Relaxed structures from a DFT study of an O vacancy holding one H in amorphous In-Ga-Zn oxide (In:Ga:Zn = 2:1:3)

They can include metastable forms and reference structures, such as a clean host or a free molecule. Learned potentials proposed many of the starting structures, and made any amorphous part.

A periodic cell (Ga12HIn24O89Zn36, charge +1), relaxed in r2SCAN:
162
Lattice="12.6289 0 0 0 12.6289 0 0 0 12.6289" pbc="T T T"
O 4.695 0.986 0.017
O 8.396 2.73 0.106
Ga 1.743 10.28 0.089
O 10.423 4.882 0.436
Zn 4.075 5.186 0.383
Zn 11.93 12.045 0.45
O 5.783 4.218 0.583
O 0.482 6.935 0.644
O 7.56 7.113 0.692
O 8.726 10.331 0.747
O 2.287 4.227 0.752
O 0.377 1.008 0.928
Zn 11.982 8.668 0.999
In 6.723 11.294 1.055
Zn 9.148 1.396 1.211
Zn 8.839 5.857 1.431
Zn 1.583 2.465 1.601
Zn 4.524 1.013 1.893
O 1.548 9.904 1.892
In 1.706 5.859 2.045
O 4.373 6.392 1.952
In 5.833 7.883 1.952
O 6.272 2.045 2.175
In 11.152 4.199 2.321
Ga 9.4 11.096 2.347
O 11.136 11.72 2.28
O 8.261 12.599 2.272
Ga 6.306 3.889 2.351
O 6.7 9.731 2.516
O 2.982 1.662 2.716
O 10.093 2.384 2.732
O 5.5 12.09 2.673
O 7.942 4.576 2.779
O 0.164 2.859 2.932
O 10.015 6.099 2.921
O 11.557 8.907 2.868
In 11.813 1.007 3.093
O 4.257 9.034 3.074
Zn 0.077 10.512 3.108
O 0 5.408 3.17
Ga 2.452 9.091 3.276
Zn 11.647 7.041 3.379
O 2.679 4.543 3.507
O 2.199 7.261 3.604
Ga 5.066 10.575 3.674
O 0.702 12.297 3.741
In 6.791 0.776 3.835
O 6.783 7.403 3.754
O 5.277 4.21 3.864
In 4.087 6.057 4.012
O 9.097 10.284 3.955
Zn 3.789 2.929 4.052
Zn 8.973 3.289 4.074
Ga 7.596 9.102 4.179
In 2.513 0.472 4.408
In 8.371 6.137 4.38
O 3.53 11.294 4.487
In 1 4.009 4.645
O 1.345 9.582 4.723
Zn 10.59 8.889 4.752
O 4.819 1.311 4.964
O 7.492 2.484 5.051
O 11.107 0.53 5.155
O 6.157 9.973 5.152
O 9.645 4.656 5.345
O 11.766 7.194 5.341
O 8.851 8.057 5.27
O 2.23 2.361 5.389
Zn 12.488 11.717 5.469
O 7.831 12.513 5.482
Zn 6.029 3.771 5.644
Zn 9.635 11.514 5.596
In 1.245 7.602 5.656
O 12.024 3.435 5.836
O 7.123 5.325 5.883
O 11.313 10.286 5.88
Zn 11.357 5.357 6.047
O 1.65 5.562 6.042
O 4.536 6.407 5.99
Zn 5.073 8.526 6.174
In 2.674 10.644 6.306
Ga 11.344 1.857 6.478
O 1.369 12.262 6.516
Ga 7.919 1.51 6.598
O 3.242 8.699 6.566
In 6.773 11.18 6.922
Zn 8.597 4.634 6.998
In 4.581 1.189 7.051
Zn 6.289 6.489 7.105
O 8.81 10.489 7.101
O 9.669 1.594 7.165
Zn 1.589 2.321 7.232
O 4.855 3.464 7.217
Zn 8.696 8.445 7.231
In 3.337 5.104 7.264
O 4.599 11.464 7.261
O 6.619 8.429 7.409
Zn 11.843 9.24 7.499
O 6.587 0.725 7.687
O 0.776 8.046 7.685
O 12.499 1.613 7.991
O 7.817 3.205 8.004
O 11.534 5.507 7.979
O 8.633 6.352 7.992
O 2.948 1.292 8.303
O 1.818 3.981 8.347
O 10.366 8.367 8.543
Zn 2.63 8.521 8.486
O 2.238 10.663 8.617
In 0.677 12.201 8.63
O 5.783 5.834 8.836
In 0.753 6.05 8.791
Ga 10.293 6.547 8.805
O 2.846 6.561 8.827
O 11.831 10.695 8.849
Zn 9.289 10.924 8.928
Zn 9.121 2.115 8.966
Ga 4.022 10.984 8.997
O 7.071 10.877 9.055
In 6.078 3.738 9.201
Zn 6.384 9.057 9.289
Zn 3.041 2.743 9.587
Zn 12.584 3.01 9.617
O 4.425 9.233 9.555
O 9.246 0.223 9.742
Zn 7.585 6.376 9.662
In 6.764 0.089 9.912
Zn 4.218 5.987 10.103
O 4.661 12.24 10.136
O 10.563 2.66 10.246
O 6.639 2.082 10.328
O 4.261 4 10.342
O 0.101 7.573 10.42
O 12.488 0.234 10.515
O 9.938 5.894 10.501
In 11.569 9.383 10.504
O 0.118 4.814 10.554
O 7.327 8.034 10.613
Ga 10.77 0.829 10.7
O 9.594 10.17 10.725
O 1.534 2.471 10.833
O 7.426 4.771 10.799
In 9.312 4.016 11.397
H 2.462 5.911 11.431
Zn 1.721 4.276 11.529
Zn 4.501 8.778 11.545
Zn 1.659 7.338 11.655
Zn 1.276 0.843 11.808
In 11.612 6.207 11.773
O 4.824 6.774 11.809
Zn 9 11.672 11.81
O 2.604 8.927 11.895
Ga 4.252 11.992 11.908
In 8.691 8.613 12.042
O 7.243 12.509 12.031
Zn 6.544 5.878 12.12
O 2.422 11.882 12.13
O 10.672 8.07 12.294
O 10.314 0.37 12.448
In 6.413 2.199 12.393
O 12.5 10.261 12.373
O 5.109 10.441 12.537

A periodic cell (Ga12HIn24O89Zn36, charge +1), relaxed in HSE06:
162
Lattice="12.6289 0 0 0 12.6289 0 0 0 12.6289" pbc="T T T"
O 4.713 0.985 0.022
O 8.379 2.721 0.091
Ga 1.741 10.29 0.09
O 10.417 4.874 0.433
Zn 4.077 5.217 0.417
Zn 11.927 12.062 0.466
O 5.771 4.213 0.595
O 0.451 6.917 0.638
O 2.284 4.243 0.747
O 7.561 7.122 0.698
O 8.715 10.326 0.754
O 0.397 1.009 0.894
Zn 11.96 8.664 0.986
In 6.711 11.292 1.059
Zn 9.132 1.4 1.208
Zn 8.824 5.858 1.45
Zn 1.58 2.447 1.614
Zn 4.543 1.009 1.898
O 1.579 9.928 1.896
In 1.655 5.829 2.031
O 4.447 6.388 1.992
In 5.869 7.88 2.007
O 6.271 2.056 2.196
In 11.137 4.18 2.305
Ga 9.389 11.111 2.342
O 11.124 11.738 2.287
O 8.248 12.601 2.268
Ga 6.287 3.898 2.366
O 6.693 9.741 2.522
O 2.985 1.636 2.712
O 10.081 2.391 2.735
O 5.51 12.089 2.688
O 7.917 4.592 2.795
O 0.14 2.833 2.923
O 10.013 6.073 2.928
O 11.573 8.894 2.863
In 11.785 1.003 3.124
O 4.267 9.025 3.128
Zn 0.096 10.501 3.102
O 12.607 5.371 3.157
Ga 2.46 9.065 3.259
Zn 11.643 7.018 3.375
O 2.654 4.513 3.466
O 2.183 7.239 3.545
Ga 5.068 10.581 3.69
O 0.68 12.292 3.749
In 6.784 0.786 3.844
O 6.865 7.435 3.762
O 5.247 4.204 3.871
O 9.108 10.297 3.948
In 4.023 6.024 4.014
Zn 3.781 2.903 4.052
Zn 8.954 3.313 4.074
Ga 7.622 9.126 4.193
In 2.489 0.459 4.386
In 8.4 6.154 4.405
O 3.541 11.323 4.509
In 0.999 3.988 4.625
O 1.374 9.554 4.715
Zn 10.622 8.891 4.752
O 4.843 1.323 4.97
O 7.495 2.484 5.056
O 11.111 0.545 5.167
O 6.174 9.988 5.157
O 11.795 7.185 5.324
O 8.889 8.074 5.28
O 2.212 2.332 5.362
O 9.649 4.662 5.357
Zn 12.475 11.728 5.486
O 7.825 12.521 5.483
Zn 6.034 3.787 5.635
Zn 9.622 11.495 5.604
In 1.253 7.595 5.651
O 12.038 3.44 5.829
O 7.133 5.336 5.876
O 11.316 10.285 5.894
O 1.716 5.562 5.962
O 4.538 6.415 5.964
Zn 11.366 5.356 6.053
Zn 5.084 8.523 6.154
In 2.689 10.65 6.307
Ga 11.349 1.871 6.484
O 1.36 12.231 6.533
Ga 7.921 1.513 6.595
O 3.257 8.717 6.567
In 6.767 11.2 6.926
In 4.603 1.206 7.036
Zn 8.586 4.631 7.004
Zn 6.284 6.478 7.11
O 8.787 10.501 7.113
O 9.668 1.63 7.155
Zn 1.599 2.316 7.223
O 4.851 3.488 7.205
Zn 8.697 8.445 7.233
In 3.338 5.115 7.251
O 4.614 11.467 7.266
O 6.62 8.415 7.409
Zn 11.852 9.224 7.517
O 6.59 0.734 7.685
O 0.791 8.022 7.672
O 12.507 1.611 7.978
O 7.807 3.205 8.016
O 11.558 5.531 7.978
O 8.645 6.339 8.002
O 2.981 1.31 8.268
O 1.82 4 8.311
O 10.361 8.361 8.539
Zn 2.642 8.519 8.47
O 2.253 10.674 8.613
In 0.674 12.178 8.625
O 5.801 5.827 8.844
In 0.761 6.053 8.813
Ga 10.301 6.545 8.805
O 2.849 6.553 8.816
O 11.883 10.659 8.875
Zn 9.117 2.106 8.963
Zn 9.226 10.922 8.954
Ga 4.031 10.988 8.994
O 7.055 10.894 9.058
In 6.082 3.741 9.201
Zn 6.382 9.055 9.284
Zn 3.039 2.755 9.557
Zn 12.582 3.005 9.62
O 4.431 9.243 9.566
O 9.245 0.224 9.742
Zn 7.598 6.371 9.668
In 6.74 0.095 9.929
Zn 4.223 5.975 10.101
O 4.656 12.238 10.142
O 6.62 2.082 10.334
O 10.546 2.658 10.256
O 4.272 3.993 10.315
O 0.08 7.575 10.422
O 12.481 0.252 10.48
O 9.949 5.871 10.492
In 11.562 9.383 10.516
O 0.118 4.821 10.554
O 7.344 8.04 10.611
Ga 10.763 0.828 10.697
O 9.598 10.167 10.735
O 1.542 2.476 10.806
O 7.432 4.779 10.822
In 9.305 4.014 11.405
H 2.465 5.92 11.416
Zn 1.719 4.27 11.526
Zn 4.476 8.786 11.552
Zn 1.634 7.343 11.661
Zn 1.273 0.84 11.774
In 11.597 6.202 11.764
O 4.81 6.772 11.812
Zn 8.993 11.669 11.819
O 2.586 8.924 11.914
Ga 4.253 11.997 11.912
In 8.684 8.618 12.047
O 7.232 12.48 12.025
Zn 6.532 5.893 12.129
O 2.425 11.88 12.115
O 10.653 8.062 12.285
O 10.312 0.365 12.439
In 6.394 2.231 12.387
O 12.497 10.263 12.385
O 5.097 10.452 12.551
